Relaxed crystal structures

SrCo2O4 (Ama2), relaxed in r2SCAN+U:
{"group": "Ama2", "cell": {"a": 8.496, "b": 8.645, "c": 5.426}, "sites": [["Sr", "4b", 0.25, -0.0024, 0.04], ["Co", "8c", 0.0509, 0.3336, 0.0367], ["O", "4a", 0, 0, 0.3335], ["O", "8c", 0.0648, 0.1717, 0.8168], ["O", "4b", 0.25, 0.3179, 0.1782]]}

Sr2Co2O5 (Pmmm), relaxed in r2SCAN+U:
{"group": "Pmmm", "cell": {"a": 3.597, "b": 4.124, "c": 7.718}, "sites": [["Sr", "1a", 0, 0, 0], ["Sr", "1c", 0, 0, 0.5], ["Co", "2t", 0.5, 0.5, 0.2448], ["O", "1f", 0.5, 0.5, 0], ["O", "2r", 0, 0.5, 0.3066], ["O", "2s", 0.5, 0, 0.2602]]}

Sr2Co2O5 (Pbam), relaxed in r2SCAN+U:
{"group": "Pbam", "cell": {"a": 5.387, "b": 10.309, "c": 4.137}, "sites": [["Sr", "4h", 0.2682, 0.3733, 0.5], ["Co", "4g", 0.2359, 0.1345, 0], ["O", "4h", 0.2543, 0.1198, 0.5], ["O", "4g", 0.0457, 0.2936, 0], ["O", "2a", 0, 0, 0]]}

Sr2Co2O5 (P4/nbm), relaxed in r2SCAN+U:
{"group": "P4/nbm", "origin": 2, "cell": {"a": 5.497, "c": 7.723}, "sites": [["Sr", "2a", 0.25, 0.25, 0], ["Sr", "2b", 0.25, 0.25, 0.5], ["Co", "4h", 0.75, 0.25, 0.2459], ["O", "2c", 0.75, 0.25, 0], ["O", "8m", 0.0186, 0.9814, 0.2846]]}
